Relaxed surfaces of ZrTa2C2 (Immm)

Miller indices refer to the conventional cell with roughly a = 3.2 Å, b = 4.4 Å, c = 10.0 Å. A slab's termination, or an adsorbate's site, needn't be the most stable one. Unless it was free, the lattice is the bulk crystal's, which may come from another functional.

A (010) slab (8 C, 8 Ta and 4 Zr atoms), relaxed in RPBE:
20
Lattice="3.2576 0 0 0 9.9917 0 0 0 21.5645" pbc="T T F"
C 1.629 1.762 7.396
C 1.629 8.229 7.396
Ta 0 3.12 7.607
Ta 0 6.872 7.607
Zr 0 0 7.693
Ta 1.629 1.786 9.734
C 0 3.294 9.67
Zr 1.629 4.996 9.738
C 0 6.698 9.67
Ta 1.629 8.206 9.734
Zr 0 0 11.826
Ta 0 3.21 11.83
Ta 0 6.782 11.83
C 1.629 1.702 11.895
C 1.629 8.29 11.895
Zr 1.629 4.996 13.871
Ta 1.629 1.876 13.957
Ta 1.629 8.116 13.957
C 0 3.234 14.168
C 0 6.758 14.168

A (010) slab with H added as an adsorbate (16 C, 1 H, 16 Ta and 8 Zr atoms), relaxed in RPBE with the first 20 atoms held:
41
Lattice="6.5152 0 0 0 9.9917 0 0 0 21.5645" pbc="T T F"
C 1.629 1.762 6.146
C 4.886 1.762 6.146
C 1.629 8.229 6.146
C 4.886 8.229 6.146
Zr 0 0 6.443
Zr 3.258 0 6.443
Ta 0 3.12 6.357
Ta 3.258 3.12 6.357
Ta 0 6.872 6.357
Ta 3.258 6.872 6.357
C 0 3.294 8.42
C 3.258 3.294 8.42
C 0 6.698 8.42
C 3.258 6.698 8.42
Ta 1.629 1.786 8.484
Ta 4.886 1.786 8.484
Zr 1.629 4.996 8.488
Zr 4.886 4.996 8.488
Ta 1.629 8.206 8.484
Ta 4.886 8.206 8.484
Zr 3.265 0 10.536
Zr 6.508 0 10.536
C 4.886 1.706 10.633
Ta 0.006 3.208 10.586
Ta 3.252 3.208 10.586
Ta 0.006 6.783 10.586
Ta 3.252 6.783 10.586
C 4.886 8.286 10.633
C 1.629 1.696 10.655
C 1.629 8.296 10.655
Zr 1.629 4.996 12.608
Zr 4.886 4.996 12.625
Ta 1.629 1.779 12.738
Ta 4.886 1.866 12.687
Ta 4.886 8.126 12.687
Ta 1.629 8.213 12.738
C 0.011 3.2 12.913
C 3.247 3.2 12.913
C 0.01 6.792 12.913
C 3.247 6.791 12.913
H 1.629 0 13.703

A (010) slab with H added as an adsorbate (16 C, 1 H, 16 Ta and 8 Zr atoms), relaxed in RPBE with the first 20 atoms held:
41
Lattice="6.5152 0 0 0 9.9917 0 0 0 21.5645" pbc="T T F"
C 1.629 1.762 6.146
C 4.886 1.762 6.146
C 1.629 8.229 6.146
C 4.886 8.229 6.146
Zr 0 0 6.443
Zr 3.258 0 6.443
Ta 0 3.12 6.357
Ta 3.258 3.12 6.357
Ta 0 6.872 6.357
Ta 3.258 6.872 6.357
C 0 3.294 8.42
C 3.258 3.294 8.42
C 0 6.698 8.42
C 3.258 6.698 8.42
Ta 1.629 1.786 8.484
Ta 4.886 1.786 8.484
Zr 1.629 4.996 8.488
Zr 4.886 4.996 8.488
Ta 1.629 8.206 8.484
Ta 4.886 8.206 8.484
Zr 0 0.01 10.579
C 1.629 1.705 10.64
C 4.887 1.705 10.64
Ta 0 3.225 10.572
Ta 3.258 3.216 10.582
Ta 0 6.773 10.581
Ta 3.258 6.768 10.574
C 1.627 8.287 10.644
C 4.889 8.287 10.644
Zr 3.258 9.988 10.579
Zr 1.626 4.984 12.632
Zr 4.889 4.984 12.632
Ta 1.619 1.888 12.699
Ta 4.896 1.888 12.699
Ta 1.651 8.083 12.701
Ta 4.864 8.083 12.701
H 0 0.372 12.771
C 3.258 3.244 12.926
C 0 3.254 12.916
C 3.258 6.731 12.926
C 0 6.755 12.927

A (010) slab with N added as an adsorbate (16 C, 1 N, 16 Ta and 8 Zr atoms), relaxed in RPBE with the first 20 atoms held:
41
Lattice="6.5152 0 0 0 9.9917 0 0 0 21.5645" pbc="T T F"
C 1.629 1.762 6.146
C 4.886 1.762 6.146
C 1.629 8.229 6.146
C 4.886 8.229 6.146
Zr 0 0 6.443
Zr 3.258 0 6.443
Ta 0 3.12 6.357
Ta 3.258 3.12 6.357
Ta 0 6.872 6.357
Ta 3.258 6.872 6.357
C 0 3.294 8.42
C 3.258 3.294 8.42
C 0 6.698 8.42
C 3.258 6.698 8.42
Ta 1.629 1.786 8.484
Ta 4.886 1.786 8.484
Zr 1.629 4.996 8.488
Zr 4.886 4.996 8.488
Ta 1.629 8.206 8.484
Ta 4.886 8.206 8.484
Zr 3.258 0 10.55
Zr 0 0 10.589
C 1.621 1.696 10.649
C 4.894 1.696 10.649
Ta 0 3.21 10.577
Ta 3.258 3.199 10.599
Ta 0 6.782 10.577
Ta 3.258 6.793 10.599
C 1.621 8.296 10.649
C 4.894 8.296 10.649
Zr 1.647 4.996 12.624
Zr 4.868 4.996 12.624
Ta 1.555 1.783 12.709
Ta 4.963 1.782 12.709
Ta 1.554 8.209 12.709
Ta 4.962 8.21 12.709
N 6.513 0 12.915
C 0 3.231 12.886
C 3.258 3.159 12.932
C 0 6.761 12.886
C 3.258 6.833 12.932

A (103) slab (8 C, 8 Ta and 4 Zr atoms), relaxed in RPBE:
20
Lattice="4.3763 0 0 -2.1882 6.9883 0 0 0 22.2393" pbc="T T F"
C 0 0.03 7.534
C 2.188 2.331 7.507
Ta 0 2.181 7.721
Zr 2.188 4.661 7.724
Ta 2.188 0.198 7.792
Ta 0 0.007 9.828
C 2.188 0.065 9.946
Zr 2.188 2.421 10.004
C 2.188 4.774 9.967
Ta 0 4.86 10.059
Zr 2.188 0.167 12.235
Ta 2.188 4.716 12.181
C 2.188 2.523 12.293
C 0 4.801 12.272
Ta 0 2.581 12.412
Ta 2.188 2.39 14.448
Ta 0 0.406 14.518
Zr 0 4.915 14.516
C 2.188 0.256 14.732
C 0 2.557 14.705

A (103) slab with H added as an adsorbate (16 C, 1 H, 16 Ta and 8 Zr atoms), relaxed in RPBE with the first 20 atoms held:
41
Lattice="2.1882 6.9883 0 -8.7526 0 0 0 0 22.2393" pbc="T T F"
C -4.376 0.03 6.284
C 0 0.03 6.284
C -6.564 2.331 6.257
C -2.188 2.331 6.257
Ta -6.564 0.198 6.542
Ta -2.188 0.198 6.542
Ta -4.376 2.181 6.471
Ta 0 2.181 6.471
Zr -6.564 4.661 6.474
Zr -2.188 4.661 6.474
Ta -4.376 0.007 8.578
Ta 0 0.007 8.578
C -6.564 0.065 8.696
C -2.188 0.065 8.696
C -6.564 4.774 8.717
C -2.188 4.774 8.717
Zr -6.564 2.421 8.754
Zr -2.188 2.421 8.754
Ta -4.376 4.86 8.809
Ta 0 4.86 8.809
Ta -6.562 4.704 10.904
Ta -2.19 4.734 10.937
Zr -6.649 0.158 10.985
Zr -2.104 0.171 10.989
C -6.568 2.508 11.034
C -4.382 4.79 11.032
C 0.006 4.809 11.038
C -2.184 2.535 11.06
Ta -4.369 2.572 11.154
Ta -0.006 2.606 11.173
Ta -4.371 0.354 13.205
Ta -6.561 2.344 13.178
Ta -2.188 2.386 13.207
Ta 0.001 0.404 13.343
Zr -4.54 4.908 13.288
Zr 0.175 4.937 13.299
C -4.383 2.52 13.427
C -6.548 0.234 13.469
C -2.198 0.278 13.474
C 0.01 2.579 13.453
H -6.569 5.582 14.153

A (103) slab with N added as an adsorbate (16 C, 1 N, 16 Ta and 8 Zr atoms), relaxed in RPBE with the first 20 atoms held:
41
Lattice="2.1882 6.9883 0 -8.7526 0 0 0 0 22.2393" pbc="T T F"
C -4.376 0.03 6.284
C 0 0.03 6.284
C -6.564 2.331 6.257
C -2.188 2.331 6.257
Ta -6.564 0.198 6.542
Ta -2.188 0.198 6.542
Ta -4.376 2.181 6.471
Ta 0 2.181 6.471
Zr -6.564 4.661 6.474
Zr -2.188 4.661 6.474
Ta -4.376 0.007 8.578
Ta 0 0.007 8.578
C -6.564 0.065 8.696
C -2.188 0.065 8.696
C -6.564 4.774 8.717
C -2.188 4.774 8.717
Zr -6.564 2.421 8.754
Zr -2.188 2.421 8.754
Ta -4.376 4.86 8.809
Ta 0 4.86 8.809
Ta -2.186 4.705 10.919
Zr -6.495 0.165 10.986
Zr -2.258 0.158 10.976
Ta -6.566 4.733 10.958
C -4.37 4.795 11.027
C -0.005 4.771 11.023
C -6.561 2.529 11.068
C -2.189 2.507 11.051
Ta -0.008 2.544 11.132
Ta -4.365 2.586 11.161
Ta 0.016 0.247 13.183
Ta -2.153 2.319 13.193
Ta -6.585 2.442 13.201
Ta -4.403 0.398 13.282
N -6.566 4.867 13.325
Zr -4.428 4.889 13.277
Zr 0.052 4.878 13.265
C -4.352 2.533 13.428
C -0.015 2.493 13.423
C -6.547 0.248 13.489
C -2.218 0.207 13.46

A (010) slab with CO added as an adsorbate (17 C, 1 O, 16 Ta and 8 Zr atoms), relaxed in RPBE with the first 20 atoms held:
42
Lattice="6.5152 0 0 0 9.9917 0 0 0 21.5645" pbc="T T F"
C 1.629 1.762 6.146
C 4.886 1.762 6.146
C 1.629 8.229 6.146
C 4.886 8.229 6.146
Zr 0 0 6.443
Zr 3.258 0 6.443
Ta 0 3.12 6.357
Ta 3.258 3.12 6.357
Ta 0 6.872 6.357
Ta 3.258 6.872 6.357
C 0 3.294 8.42
C 3.258 3.294 8.42
C 0 6.698 8.42
C 3.258 6.698 8.42
Ta 1.629 1.786 8.484
Ta 4.886 1.786 8.484
Zr 1.629 4.996 8.488
Zr 4.886 4.996 8.488
Ta 1.629 8.206 8.484
Ta 4.886 8.206 8.484
Zr 3.264 0 10.531
Zr 0.003 0 10.582
C 4.894 1.7 10.645
Ta 0.004 3.203 10.579
Ta 3.253 3.195 10.602
Ta 0.004 6.789 10.579
Ta 3.253 6.797 10.602
C 4.893 8.291 10.644
C 1.627 1.705 10.661
C 1.627 8.287 10.661
Zr 1.632 4.996 12.627
Zr 4.863 4.996 12.614
Ta 4.938 1.803 12.709
Ta 4.938 8.189 12.709
Ta 1.569 1.784 12.756
Ta 1.569 8.208 12.756
C 0.003 3.241 12.881
C 3.232 3.191 12.925
C 0.003 6.751 12.881
C 3.232 6.801 12.925
C 6.364 0 13.065
O 1.096 0 13.906

A (103) slab with CO added as an adsorbate (17 C, 1 O, 16 Ta and 8 Zr atoms), relaxed in RPBE with the first 20 atoms held:
42
Lattice="2.1882 6.9883 0 -8.7526 0 0 0 0 22.2393" pbc="T T F"
C -4.376 0.03 6.284
C 0 0.03 6.284
C -6.564 2.331 6.257
C -2.188 2.331 6.257
Ta -6.564 0.198 6.542
Ta -2.188 0.198 6.542
Ta -4.376 2.181 6.471
Ta 0 2.181 6.471
Zr -6.564 4.661 6.474
Zr -2.188 4.661 6.474
Ta -4.376 0.007 8.578
Ta 0 0.007 8.578
C -6.564 0.065 8.696
C -2.188 0.065 8.696
C -6.564 4.774 8.717
C -2.188 4.774 8.717
Zr -6.564 2.421 8.754
Zr -2.188 2.421 8.754
Ta -4.376 4.86 8.809
Ta 0 4.86 8.809
Ta -2.186 4.708 10.912
Zr -6.547 0.168 10.981
Zr -2.207 0.152 10.976
C -2.181 2.506 11.039
Ta -6.564 4.725 10.991
C -4.365 4.789 11.024
C -0.01 4.786 11.037
C -6.559 2.532 11.072
Ta 0.009 2.572 11.139
Ta -4.375 2.572 11.16
Ta 0.031 0.239 13.19
Ta -2.152 2.318 13.175
Ta -6.588 2.458 13.249
Ta -4.394 0.431 13.262
Zr -4.283 4.911 13.265
Zr 0.016 4.899 13.332
C -2.216 0.216 13.44
C -4.345 2.548 13.439
C -0.059 2.451 13.363
C -6.522 0.278 13.465
C -6.498 4.986 13.521
O -7.018 4.147 14.561

A (103) slab with CO added as an adsorbate (17 C, 1 O, 16 Ta and 8 Zr atoms), relaxed in RPBE with the first 20 atoms held:
42
Lattice="2.1882 6.9883 0 -8.7526 0 0 0 0 22.2393" pbc="T T F"
C -4.376 0.03 6.284
C 0 0.03 6.284
C -6.564 2.331 6.257
C -2.188 2.331 6.257
Ta -6.564 0.198 6.542
Ta -2.188 0.198 6.542
Ta -4.376 2.181 6.471
Ta 0 2.181 6.471
Zr -6.564 4.661 6.474
Zr -2.188 4.661 6.474
Ta -4.376 0.007 8.578
Ta 0 0.007 8.578
C -6.564 0.065 8.696
C -2.188 0.065 8.696
C -6.564 4.774 8.717
C -2.188 4.774 8.717
Zr -6.564 2.421 8.754
Zr -2.188 2.421 8.754
Ta -4.376 4.86 8.809
Ta 0 4.86 8.809
Ta -2.185 4.697 10.908
Zr -6.561 0.164 10.998
Zr -2.206 0.154 10.976
C -6.56 2.539 11.048
C -2.181 2.499 11.04
Ta -6.555 4.739 10.98
C -4.361 4.793 11.039
C 0.002 4.785 11.027
Ta -4.365 2.58 11.145
Ta 0 2.569 11.117
Ta -4.397 0.423 13.249
Ta -2.154 2.315 13.178
Ta -6.591 2.466 13.184
Ta 0.028 0.254 13.311
Zr -4.379 4.868 13.328
Zr -0.088 4.865 13.269
C -6.491 0.288 13.419
C -4.34 2.531 13.414
C -0.033 2.464 13.396
C -2.213 0.202 13.452
C -6.635 4.706 13.552
O -6.085 5.55 14.572

A (010) slab with S added as an adsorbate (16 C, 1 S, 16 Ta and 8 Zr atoms), relaxed in RPBE with the first 20 atoms held:
41
Lattice="6.5152 0 0 0 9.9917 0 0 0 21.5645" pbc="T T F"
C 1.629 1.762 6.146
C 4.886 1.762 6.146
C 1.629 8.229 6.146
C 4.886 8.229 6.146
Zr 0 0 6.443
Zr 3.258 0 6.443
Ta 0 3.12 6.357
Ta 3.258 3.12 6.357
Ta 0 6.872 6.357
Ta 3.258 6.872 6.357
C 0 3.294 8.42
C 3.258 3.294 8.42
C 0 6.698 8.42
C 3.258 6.698 8.42
Ta 1.629 1.786 8.484
Ta 4.886 1.786 8.484
Zr 1.629 4.996 8.488
Zr 4.886 4.996 8.488
Ta 1.629 8.206 8.484
Ta 4.886 8.206 8.484
Zr 0 0 10.626
Zr 3.258 0 10.587
Ta 0 3.209 10.566
Ta 3.258 3.205 10.576
Ta 0 6.783 10.566
Ta 3.258 6.786 10.576
C 1.624 1.703 10.656
C 4.892 1.702 10.656
C 1.624 8.29 10.655
C 4.892 8.29 10.656
Zr 1.637 4.997 12.598
Zr 4.879 4.997 12.598
Ta 1.611 1.916 12.725
Ta 4.905 1.915 12.725
Ta 1.611 8.078 12.723
Ta 4.905 8.078 12.724
C 0 3.306 12.871
C 3.258 3.26 12.926
C 0 6.687 12.871
C 3.258 6.733 12.926
S 0.001 0 13.417

A (103) slab with S added as an adsorbate (16 C, 1 S, 16 Ta and 8 Zr atoms), relaxed in RPBE with the first 20 atoms held:
41
Lattice="2.1882 6.9883 0 -8.7526 0 0 0 0 22.2393" pbc="T T F"
C -4.376 0.03 6.284
C 0 0.03 6.284
C -6.564 2.331 6.257
C -2.188 2.331 6.257
Ta -6.564 0.198 6.542
Ta -2.188 0.198 6.542
Ta -4.376 2.181 6.471
Ta 0 2.181 6.471
Zr -6.564 4.661 6.474
Zr -2.188 4.661 6.474
Ta -4.376 0.007 8.578
Ta 0 0.007 8.578
C -6.564 0.065 8.696
C -2.188 0.065 8.696
C -6.564 4.774 8.717
C -2.188 4.774 8.717
Zr -6.564 2.421 8.754
Zr -2.188 2.421 8.754
Ta -4.376 4.86 8.809
Ta 0 4.86 8.809
Ta -6.567 4.72 10.921
Ta -2.186 4.71 10.897
Zr -6.484 0.155 10.989
Zr -2.266 0.174 10.999
C -6.559 2.515 11.039
C -4.377 4.801 11.039
C 0 4.806 11.032
C -2.192 2.528 11.068
Ta 0.001 2.578 11.148
Ta -4.377 2.596 11.166
Ta -0.012 0.416 13.19
Ta -6.549 2.37 13.183
Ta -2.196 2.457 13.242
Zr -4.406 4.912 13.32
Zr 0.029 4.912 13.309
C -6.597 0.261 13.431
Ta -4.361 0.351 13.375
C 0.032 2.543 13.403
C -2.157 0.303 13.454
C -4.401 2.518 13.453
S -2.184 4.907 14.654
